Relaxed structures: In0.375Al0.625P/Zn0.375Mg0.625S0.5Se0.5 on Ge(110)

Each layer is strained to the substrate's lattice, and an alloy is one quasirandom cell.

Bulk Zn0.375Mg0.625S0.5Se0.5, strained in its (110) plane (10 Mg, 8 S, 8 Se and 6 Zn atoms), relaxed in r2SCAN+rVV10:
32
Lattice="7.9903 0 0 0 11.3 0 0 0 8.0894" pbc="T T T"
Mg 4.053 0.085 0.92
Se 5.954 4.16 0.922
Mg 0.001 5.682 0.927
Zn 7.955 0.121 0.998
Se 2.024 4.113 0.989
Zn 3.978 5.589 1.003
Se 1.94 9.985 1
S 6.068 10.023 0.986
S 0.029 1.374 2.984
Zn 1.935 2.719 3.019
Se 4.033 7.012 3.003
Mg 5.987 8.666 3.018
Se 3.962 1.368 3.104
Mg 6.052 2.801 3.073
Se 7.968 7.077 3.059
Mg 2.023 8.566 3.115
Mg 0.004 0.08 5.079
Se 1.957 4.071 5.065
S 6.03 4.104 5.126
Mg 4.053 5.51 5.079
Mg 7.93 5.613 5.136
S 2.033 9.985 5.101
S 5.951 9.997 5.084
Zn 3.983 11.293 5.125
S 4.01 1.428 6.983
Zn 5.984 2.73 7.017
S 7.966 7.103 7.049
Mg 1.944 8.508 7.038
S 7.972 1.436 7.134
Zn 2.003 2.676 7.077
Se 4.01 7.037 7.118
Mg 6.042 8.588 7.098

A superlattice of the two layers (20 Al, 12 In, 20 Mg, 32 P, 16 S, 16 Se and 12 Zn atoms), relaxed in r2SCAN:
128
Lattice="7.9903 0 0 0 11.3 0 0 0 31.9934" pbc="T T T"
P 1.998 4.159 0.824
Al 4.021 0.008 1.038
P 6.002 4.073 1.03
In 7.979 5.638 1.03
P 5.88 9.887 0.997
In 4.014 5.609 1.103
P 2.115 9.933 1.05
In 7.971 11.275 1.104
P 0.004 7.34 2.903
P 4.101 1.371 2.984
In 2.036 2.847 2.968
Al 5.965 2.843 3.048
Al 2.038 8.619 3.007
Al 5.967 8.606 2.968
P 7.899 1.487 3.124
P 4.008 7.226 3.063
Al 4.032 0.008 4.936
P 2.104 4.444 4.917
In 7.951 5.789 4.921
P 5.999 9.946 4.944
Al 7.964 0.016 4.966
P 5.88 4.272 4.967
Al 4.029 5.788 4.956
P 2.003 10.002 4.966
P 7.895 1.462 6.827
P 4.012 7.236 6.83
P 4.102 1.354 6.898
In 2.035 2.84 6.867
Al 5.965 2.842 6.891
P 7.988 7.347 6.911
Al 2.034 8.602 6.903
Al 5.97 8.594 6.899
Al 4.029 0.017 8.872
In 7.965 0.022 8.922
P 5.994 4.138 8.89
P 1.997 4.309 8.9
In 4.036 5.769 8.915
In 7.95 5.77 8.892
P 2.111 9.911 8.897
P 5.885 9.859 8.906
P 4.099 1.354 10.835
In 2.037 2.847 10.935
Al 5.962 2.84 10.886
P 7.987 7.352 10.865
Al 2.032 8.606 10.895
Al 5.966 8.591 10.914
P 7.895 1.465 11.017
P 4.006 7.233 11.002
Al 4.03 0.022 12.804
P 5.885 4.282 12.799
P 2.001 10.012 12.834
Al 7.953 0.02 12.887
P 2.093 4.454 12.891
Al 4.029 5.797 12.896
In 7.942 5.801 12.863
P 5.987 9.949 12.872
P 4.107 1.393 14.706
Al 5.962 2.812 14.664
Al 1.994 8.524 14.706
P 7.868 1.414 14.798
In 2.011 2.769 14.754
P 4.005 7.206 14.817
Al 5.999 8.549 14.802
P 7.984 7.29 14.893
Zn 7.908 0.077 16.705
Se 5.925 4.179 16.698
Zn 3.977 5.764 16.661
S 6.053 9.848 16.748
Se 1.927 9.885 16.737
Mg 4.066 11.273 16.729
Mg 7.983 5.716 16.811
Se 2.049 4.209 16.965
S 0.019 1.278 18.757
Mg 6.05 2.731 18.841
Se 4.028 6.964 18.82
Se 3.965 1.278 18.904
Zn 1.93 2.632 18.858
Mg 2.017 8.495 18.903
Mg 5.98 8.572 18.862
Se 7.962 7.024 18.983
Mg 0.007 0.007 20.869
Se 1.949 3.984 20.898
S 6.013 4.011 20.913
Mg 4.043 5.426 20.86
S 2.033 9.92 20.885
S 5.951 9.943 20.888
Mg 7.914 5.512 21.01
Zn 3.982 11.235 20.952
S 4.004 1.343 22.828
Zn 5.974 2.656 22.83
Mg 1.945 8.436 22.821
S 7.962 1.355 22.927
Zn 1.994 2.594 22.904
Se 4.009 6.961 22.89
S 7.965 7.029 22.896
Mg 6.037 8.513 22.885
Se 5.958 4.082 24.84
Zn 7.945 0.038 24.878
Se 2.026 4.05 24.884
Zn 3.985 5.524 24.872
Mg 0.001 5.615 24.866
Se 1.936 9.901 24.89
S 6.063 9.932 24.874
Mg 4.054 11.295 24.86
S 0.031 1.306 26.851
Zn 1.949 2.635 26.89
Se 4.023 6.948 26.869
Mg 5.983 8.582 26.91
Mg 6.058 2.727 27.01
Se 7.964 6.998 26.998
Mg 2.014 8.501 27.019
Se 3.973 1.285 27.054
Mg 0.019 0.02 28.937
Se 1.967 3.965 28.933
Mg 4.051 5.393 28.893
S 5.962 9.961 28.936
Mg 7.93 5.491 29.048
S 2.033 9.926 29.007
S 6.016 3.994 29.089
Zn 3.983 11.229 29.105
Se 4.01 7.001 30.851
S 7.982 7.065 30.9
Mg 6.03 8.528 30.907
S 7.981 1.404 30.967
Zn 2.01 2.675 31.026
Mg 1.968 8.51 30.99
S 4.007 1.298 31.068
Zn 5.985 2.73 31.1
